Relaxed structures: Pnnm PtO2(110) on P21/m Zn3Mo2O9(10-2)

5 cells of PtO2(110) on 1 of Zn3Mo2O9(10-2), with [1-11] along [010]; the film is strained by −0.3% and −2.6% in the plane and +1.2% along its normal. The learned potential PET-MAD placed the film on the substrate, for up to three pairs of terminations. DFT then relaxed up to 6 Å on each side of the interface, with the rest of the substrate held and the rest of the film rigid, and the same atoms of each slab alone.

The interface (20 Mo, 230 O, 70 Pt and 30 Zn atoms), relaxed in r2SCAN+rVV10:
350
Lattice="7.0909 0 0 0 13.7823 0 0 0 56" pbc="T T F"
O 1.777 5.531 6.587
O 0.218 9.21 6.634
O 3.32 9.203 6.638
Zn 5.314 9.259 7.071
Mo 1.769 9.637 7.431
O 1.773 11.38 7.641
O 5.312 10.93 8.019
Mo 1.773 4.695 8.051
O 0.215 3.723 8.159
O 3.33 3.72 8.168
O 5.321 7.656 8.158
O 1.771 0.929 8.271
Zn 5.32 3.902 8.623
Zn 0.089 1.559 8.749
Zn 3.451 1.567 8.75
Zn 1.773 12.884 8.854
O 1.767 8.939 9.05
O 5.318 2.025 9.082
O 3.891 13.198 9.069
O 6.745 13.189 9.066
O 1.77 5.912 9.324
Mo 5.315 12.167 9.269
O 5.317 5.36 9.84
Mo 5.319 7.129 9.827
Zn 1.772 7.539 10.391
O 1.774 11.95 10.62
O 3.887 7.732 10.675
O 6.75 7.731 10.678
O 0.32 1.89 10.834
O 3.226 1.894 10.835
O 5.315 11.388 10.847
Zn 5.317 2.002 11.062
Mo 1.772 2.423 11.71
O 1.769 4.172 11.762
O 5.318 3.554 12.238
Mo 1.773 11.228 12.211
O 5.318 0.515 12.295
O 1.773 7.424 12.365
O 0.341 10.195 12.432
O 3.205 10.195 12.432
Zn 5.318 10.486 12.57
Zn 0 8.042 12.815
Zn 3.545 8.042 12.815
Zn 1.773 5.599 13.059
O 3.886 5.89 13.198
O 6.75 5.89 13.198
O 1.773 1.787 13.334
O 5.318 8.661 13.265
Mo 5.318 4.857 13.419
O 1.773 12.531 13.392
O 5.318 11.921 13.894
Mo 5.318 13.684 13.942
Zn 1.773 0.28 14.576
O 3.886 0.472 14.829
O 6.751 0.472 14.829
O 1.773 4.674 14.765
O 5.318 4.136 15.02
O 0.34 8.337 14.957
O 3.205 8.337 14.957
Zn 5.318 8.53 15.21
Mo 1.773 8.908 15.844
O 1.773 10.671 15.892
Mo 1.773 3.953 16.367
O 5.318 10.061 16.394
O 1.773 0.149 16.521
O 5.318 7.023 16.451
O 0.341 2.92 16.588
O 3.205 2.92 16.588
Zn 5.318 3.211 16.726
Zn 0 0.767 16.971
Zn 3.545 0.767 16.971
Zn 1.773 12.107 17.215
O 5.318 1.386 17.421
O 3.886 12.397 17.354
O 6.75 12.397 17.354
O 1.773 5.256 17.548
O 1.773 8.295 17.49
Mo 5.318 11.364 17.575
O 5.318 4.646 18.05
Mo 5.318 6.409 18.098
Zn 1.773 6.787 18.732
O 1.773 11.181 18.922
O 3.886 6.98 18.985
O 6.751 6.98 18.985
O 0.34 1.062 19.113
O 3.205 1.062 19.113
O 5.318 10.643 19.176
Zn 5.318 1.255 19.366
Mo 1.773 1.633 20
O 1.773 3.396 20.048
Mo 1.773 10.46 20.523
O 5.318 2.786 20.55
O 5.318 13.53 20.607
O 1.773 6.656 20.677
O 0.341 9.427 20.744
O 3.205 9.427 20.744
Zn 5.318 9.718 20.882
Zn 0 7.275 21.127
Zn 3.545 7.275 21.127
Zn 1.773 4.832 21.372
O 3.886 5.122 21.51
O 6.75 5.122 21.51
O 1.773 1.02 21.647
O 5.318 7.894 21.577
Mo 5.315 4.069 21.734
O 1.762 11.77 21.692
O 5.368 11.156 22.163
Mo 5.36 12.907 22.247
O 0.402 8.335 23.037
Zn 1.769 13.255 22.955
O 3.883 13.426 23.125
O 6.811 13.414 23.123
O 5.286 3.217 23.248
O 3.237 7.767 23.26
Zn 5.287 8.202 23.467
O 1.731 4.213 23.661
Mo 1.846 8.61 23.996
O 2.175 10.339 24.215
O 4.904 9.854 24.528
O 5.932 6.812 24.582
O 0.535 1.94 24.907
O 1.912 13.163 24.992
O 3.291 2.258 25.126
Zn 5.47 2.353 25.138
Mo 1.772 3.172 25.071
Zn 3.637 0.123 25.161
O 5.378 0.521 25.545
O 5.93 4.177 25.502
O 3.635 5.912 25.614
O 1.461 7.987 25.573
O 6.901 11.455 25.614
Zn 0.071 13.689 25.552
Zn 1.929 11.389 25.808
Mo 5.403 5.776 25.903
Mo 5.448 10.556 26.017
Zn 1.966 6.393 26.519
O 1.542 3.971 26.711
O 4.171 11.677 26.741
O 5.687 9.039 26.942
O 6.941 6.306 26.98
O 6.023 2.469 27.605
O 1.716 10.692 27.579
O 0.433 13.539 27.564
O 4.642 5.242 27.746
O 3.148 7.888 27.656
O 4.773 0.144 28.409
O 3.402 2.883 28.408
O 6.2 11.153 28.391
O 1.96 5.709 28.5
O 0.529 8.389 28.525
Pt 3.023 0.988 28.837
Pt 6.547 0.988 28.81
Pt 1.603 3.75 28.768
Pt 0.882 12.02 28.826
Pt 4.398 11.989 28.799
Pt 5.162 3.708 28.89
Pt 0.126 6.477 28.921
Pt 2.288 9.233 28.865
Pt 5.847 9.231 28.906
Pt 3.734 6.514 28.967
O 1.22 1.84 29.137
O 6.914 4.539 29.244
O 4.051 10.076 29.197
O 2.636 12.839 29.186
O 5.477 7.331 29.331
O 5.529 2.166 30.084
O 4.154 4.945 30.145
O 2.695 7.741 30.127
O 1.285 10.498 30.076
O 6.981 13.24 30.061
O 1.834 3.868 30.793
O 4.681 12.172 30.796
O 3.256 1.136 30.854
O 0.456 6.659 30.879
O 6.114 9.413 30.863
O 0.503 1.526 31.697
O 6.179 4.279 31.735
O 3.344 9.802 31.724
O 1.923 12.56 31.706
O 4.764 7.038 31.768
Pt 0.143 13.388 32.049
Pt 2.26 2.364 32.055
Pt 5.814 2.353 32.06
Pt 0.857 5.119 32.065
Pt 4.399 5.109 32.088
Pt 2.98 7.882 32.085
Pt 6.534 7.885 32.084
Pt 1.56 10.64 32.056
Pt 5.107 10.645 32.061
Pt 3.682 13.392 32.056
O 5.451 0.434 32.405
O 4.031 3.188 32.415
O 2.618 5.953 32.415
O 1.202 8.725 32.421
O 6.871 11.474 32.407
O 2.701 0.85 33.295
O 1.283 3.607 33.295
O 6.956 6.363 33.295
O 5.538 9.12 33.295
O 4.12 11.876 33.295
O 6.087 2.505 34.048
O 4.669 5.261 34.048
O 3.251 8.018 34.048
O 1.832 10.774 34.048
O 0.414 13.531 34.048
O 4.754 0.156 34.937
O 3.336 2.912 34.937
O 1.918 5.669 34.937
O 0.5 8.425 34.937
O 6.172 11.182 34.937
Pt 2.968 0.984 35.287
Pt 6.514 0.985 35.287
Pt 1.55 3.74 35.287
Pt 5.096 3.742 35.287
Pt 0.132 6.497 35.287
Pt 3.677 6.498 35.287
Pt 2.259 9.254 35.287
Pt 5.804 9.253 35.287
Pt 0.841 12.011 35.287
Pt 4.386 12.01 35.287
O 1.182 1.812 35.641
O 6.855 4.568 35.641
O 5.437 7.325 35.641
O 4.019 10.081 35.641
O 2.6 12.838 35.641
O 5.523 2.221 36.526
O 4.105 4.978 36.526
O 2.687 7.734 36.526
O 1.269 10.491 36.526
O 6.941 13.247 36.526
O 3.236 1.12 37.279
O 1.818 3.876 37.279
O 0.4 6.632 37.279
O 6.072 9.389 37.279
O 4.654 12.145 37.279
O 0.485 1.527 38.168
O 6.158 4.283 38.168
O 4.74 7.04 38.168
O 3.321 9.796 38.168
O 1.903 12.553 38.168
Pt 2.244 2.356 38.518
Pt 5.79 2.355 38.518
Pt 0.826 5.113 38.518
Pt 4.372 5.111 38.518
Pt 2.953 7.868 38.518
Pt 6.499 7.869 38.518
Pt 1.535 10.624 38.518
Pt 5.081 10.626 38.518
Pt 0.117 13.381 38.518
Pt 3.663 13.382 38.518
O 5.422 0.426 38.871
O 4.004 3.183 38.871
O 2.586 5.939 38.871
O 1.167 8.696 38.871
O 6.84 11.452 38.871
O 2.672 0.836 39.757
O 1.254 3.592 39.757
O 6.926 6.349 39.757
O 5.508 9.105 39.757
O 4.09 11.862 39.757
O 6.058 2.491 40.51
O 4.639 5.247 40.51
O 3.221 8.004 40.51
O 1.803 10.76 40.51
O 0.385 13.516 40.51
O 4.725 0.142 41.399
O 3.307 2.898 41.399
O 1.889 5.654 41.399
O 0.47 8.411 41.399
O 6.143 11.167 41.399
Pt 2.939 0.969 41.749
Pt 6.484 0.971 41.749
Pt 1.52 3.726 41.749
Pt 5.066 3.727 41.749
Pt 0.102 6.482 41.749
Pt 3.648 6.484 41.749
Pt 2.23 9.24 41.749
Pt 5.775 9.239 41.749
Pt 0.811 11.997 41.749
Pt 4.357 11.995 41.749
O 1.153 1.798 42.102
O 6.825 4.554 42.102
O 5.407 7.31 42.102
O 3.989 10.067 42.102
O 2.571 12.823 42.102
O 5.494 2.207 42.988
O 4.075 4.963 42.988
O 2.657 7.72 42.988
O 1.239 10.476 42.988
O 6.912 13.233 42.988
O 3.206 1.105 43.741
O 1.788 3.862 43.741
O 0.37 6.618 43.741
O 6.043 9.375 43.741
O 4.625 12.131 43.741
O 0.46 1.516 44.634
O 6.132 4.272 44.634
O 4.714 7.029 44.634
O 3.296 9.785 44.634
O 1.878 12.542 44.634
Pt 2.222 2.345 44.979
Pt 5.766 2.35 44.983
Pt 0.803 5.102 44.979
Pt 4.348 5.106 44.983
Pt 2.93 7.863 44.983
Pt 6.476 7.858 44.979
Pt 1.511 10.619 44.983
Pt 5.058 10.615 44.979
Pt 0.093 13.376 44.983
Pt 3.64 13.371 44.979
O 5.396 0.423 45.323
O 3.978 3.18 45.323
O 2.56 5.936 45.323
O 1.142 8.693 45.323
O 6.815 11.449 45.323
O 2.643 0.82 46.204
O 1.225 3.576 46.204
O 6.898 6.332 46.204
O 5.48 9.089 46.204
O 4.062 11.845 46.204
O 6.048 2.505 46.947
O 4.63 5.262 46.947
O 3.212 8.018 46.947
O 1.794 10.775 46.947
O 0.376 13.531 46.947
O 4.727 0.155 47.927
O 3.309 2.911 47.927
O 1.891 5.667 47.927
O 0.473 8.424 47.927
O 6.145 11.18 47.927
Pt 2.941 0.988 48.224
Pt 6.484 0.989 48.213
Pt 1.523 3.744 48.224
Pt 5.066 3.745 48.213
Pt 0.104 6.501 48.224
Pt 3.648 6.501 48.213
Pt 2.229 9.258 48.213
Pt 5.777 9.257 48.224
Pt 0.811 12.014 48.213
Pt 4.359 12.014 48.224
O 1.161 1.825 48.637
O 6.834 4.582 48.637
O 5.416 7.338 48.637
O 3.998 10.095 48.637
O 2.58 12.851 48.637
O 5.55 2.253 49.413
O 4.132 5.009 49.413
O 2.714 7.766 49.413
O 1.296 10.522 49.413
O 6.968 13.279 49.413

The strained slab of Pnnm PtO2(110) alone (140 O and 70 Pt atoms), relaxed in r2SCAN+rVV10:
210
Lattice="7.0909 0 0 0 13.7823 0 0 0 35.84" pbc="T T F"
O 6.106 2.494 7.015
O 4.687 5.25 7.015
O 3.269 8.007 7.015
O 1.851 10.763 7.015
O 0.433 13.52 7.014
O 4.833 0.164 7.787
O 3.414 2.92 7.787
O 1.996 5.676 7.787
O 0.578 8.433 7.787
O 6.251 11.19 7.787
Pt 3.079 1.016 8.238
Pt 6.607 1.008 8.218
Pt 1.661 3.772 8.238
Pt 5.189 3.765 8.219
Pt 0.243 6.528 8.238
Pt 3.77 6.521 8.218
Pt 2.352 9.278 8.219
Pt 5.916 9.285 8.238
Pt 0.934 12.034 8.218
Pt 4.497 12.041 8.238
O 1.281 1.845 8.566
O 6.954 4.602 8.566
O 5.535 7.358 8.566
O 4.117 10.114 8.566
O 2.699 12.871 8.566
O 5.618 2.244 9.469
O 4.2 5.001 9.469
O 2.782 7.757 9.469
O 1.363 10.514 9.469
O 7.036 13.27 9.469
O 3.304 1.152 10.256
O 1.886 3.909 10.256
O 0.468 6.665 10.256
O 6.14 9.422 10.256
O 4.722 12.178 10.256
O 0.551 1.548 11.118
O 6.224 4.305 11.118
O 4.806 7.061 11.118
O 3.388 9.818 11.118
O 1.969 12.574 11.118
Pt 2.311 2.386 11.474
Pt 5.857 2.38 11.454
Pt 0.893 5.142 11.474
Pt 4.439 5.137 11.454
Pt 3.021 7.893 11.454
Pt 6.565 7.899 11.474
Pt 1.603 10.649 11.454
Pt 5.147 10.655 11.474
Pt 0.184 13.406 11.454
Pt 3.729 13.412 11.474
O 5.496 0.462 11.811
O 4.079 3.218 11.811
O 2.66 5.975 11.811
O 1.242 8.731 11.811
O 6.915 11.488 11.811
O 2.752 0.872 12.696
O 1.333 3.629 12.696
O 7.006 6.385 12.696
O 5.588 9.142 12.696
O 4.17 11.898 12.696
O 6.137 2.527 13.45
O 4.719 5.284 13.45
O 3.301 8.04 13.45
O 1.883 10.796 13.45
O 0.465 13.553 13.45
O 4.805 0.178 14.338
O 3.386 2.935 14.338
O 1.968 5.691 14.338
O 0.55 8.447 14.338
O 6.223 11.204 14.338
Pt 3.018 1.006 14.688
Pt 6.564 1.007 14.688
Pt 1.6 3.762 14.688
Pt 5.146 3.764 14.688
Pt 0.182 6.519 14.688
Pt 3.727 6.52 14.688
Pt 2.309 9.277 14.688
Pt 5.855 9.275 14.688
Pt 0.891 12.033 14.688
Pt 4.436 12.032 14.688
O 1.232 1.834 15.042
O 6.905 4.591 15.042
O 5.487 7.347 15.042
O 4.069 10.103 15.042
O 2.651 12.86 15.042
O 5.573 2.243 15.927
O 4.155 5 15.927
O 2.737 7.756 15.927
O 1.319 10.513 15.927
O 6.991 13.269 15.927
O 3.286 1.142 16.68
O 1.868 3.898 16.68
O 0.45 6.655 16.68
O 6.122 9.411 16.68
O 4.704 12.168 16.68
O 0.535 1.549 17.569
O 6.208 4.306 17.569
O 4.79 7.062 17.569
O 3.372 9.819 17.569
O 1.954 12.575 17.569
Pt 2.295 2.378 17.919
Pt 5.84 2.377 17.92
Pt 0.876 5.135 17.919
Pt 4.422 5.133 17.92
Pt 3.004 7.89 17.92
Pt 6.549 7.891 17.919
Pt 1.585 10.646 17.92
Pt 5.131 10.648 17.919
Pt 0.167 13.403 17.92
Pt 3.713 13.404 17.919
O 5.472 0.449 18.273
O 4.054 3.205 18.273
O 2.636 5.962 18.273
O 1.218 8.718 18.273
O 6.89 11.474 18.273
O 2.722 0.858 19.158
O 1.304 3.614 19.158
O 6.977 6.371 19.158
O 5.559 9.127 19.158
O 4.14 11.884 19.158
O 6.108 2.513 19.912
O 4.69 5.269 19.912
O 3.271 8.026 19.912
O 1.853 10.782 19.912
O 0.435 13.539 19.912
O 4.775 0.164 20.8
O 3.357 2.92 20.8
O 1.939 5.677 20.8
O 0.521 8.433 20.8
O 6.193 11.19 20.8
Pt 2.989 0.992 21.151
Pt 6.534 0.993 21.15
Pt 1.571 3.748 21.151
Pt 5.116 3.749 21.15
Pt 0.152 6.505 21.151
Pt 3.698 6.506 21.15
Pt 2.28 9.262 21.15
Pt 5.825 9.261 21.151
Pt 0.862 12.019 21.15
Pt 4.407 12.017 21.151
O 1.203 1.82 21.504
O 6.876 4.576 21.504
O 5.457 7.333 21.504
O 4.039 10.089 21.504
O 2.621 12.845 21.504
O 5.544 2.229 22.389
O 4.126 4.986 22.389
O 2.707 7.742 22.389
O 1.289 10.498 22.389
O 6.962 13.255 22.389
O 3.257 1.127 23.143
O 1.838 3.884 23.143
O 0.42 6.64 23.143
O 6.093 9.397 23.143
O 4.675 12.153 23.143
O 0.51 1.538 24.035
O 6.182 4.294 24.035
O 4.764 7.051 24.035
O 3.346 9.807 24.035
O 1.928 12.564 24.035
Pt 2.272 2.368 24.381
Pt 5.816 2.372 24.385
Pt 0.854 5.124 24.381
Pt 4.398 5.128 24.385
Pt 2.98 7.885 24.385
Pt 6.526 7.88 24.381
Pt 1.562 10.641 24.385
Pt 5.108 10.637 24.381
Pt 0.143 13.398 24.385
Pt 3.69 13.393 24.381
O 5.447 0.446 24.724
O 4.028 3.202 24.724
O 2.61 5.959 24.724
O 1.192 8.715 24.724
O 6.865 11.472 24.724
O 2.694 0.842 25.605
O 1.275 3.598 25.605
O 6.948 6.355 25.605
O 5.53 9.111 25.605
O 4.112 11.868 25.605
O 6.098 2.528 26.349
O 4.68 5.284 26.349
O 3.262 8.04 26.349
O 1.844 10.797 26.349
O 0.426 13.553 26.349
O 4.777 0.177 27.329
O 3.359 2.933 27.329
O 1.941 5.69 27.329
O 0.523 8.446 27.329
O 6.196 11.203 27.329
Pt 2.991 1.01 27.626
Pt 6.534 1.011 27.614
Pt 1.573 3.767 27.626
Pt 5.116 3.767 27.614
Pt 0.155 6.523 27.626
Pt 3.698 6.524 27.614
Pt 2.28 9.28 27.614
Pt 5.827 9.279 27.626
Pt 0.861 12.037 27.614
Pt 4.409 12.036 27.626
O 1.212 1.847 28.038
O 6.884 4.604 28.038
O 5.466 7.36 28.038
O 4.048 10.117 28.038
O 2.63 12.873 28.038
O 5.6 2.275 28.814
O 4.182 5.032 28.814
O 2.764 7.788 28.814
O 1.346 10.545 28.814
O 7.018 13.301 28.814
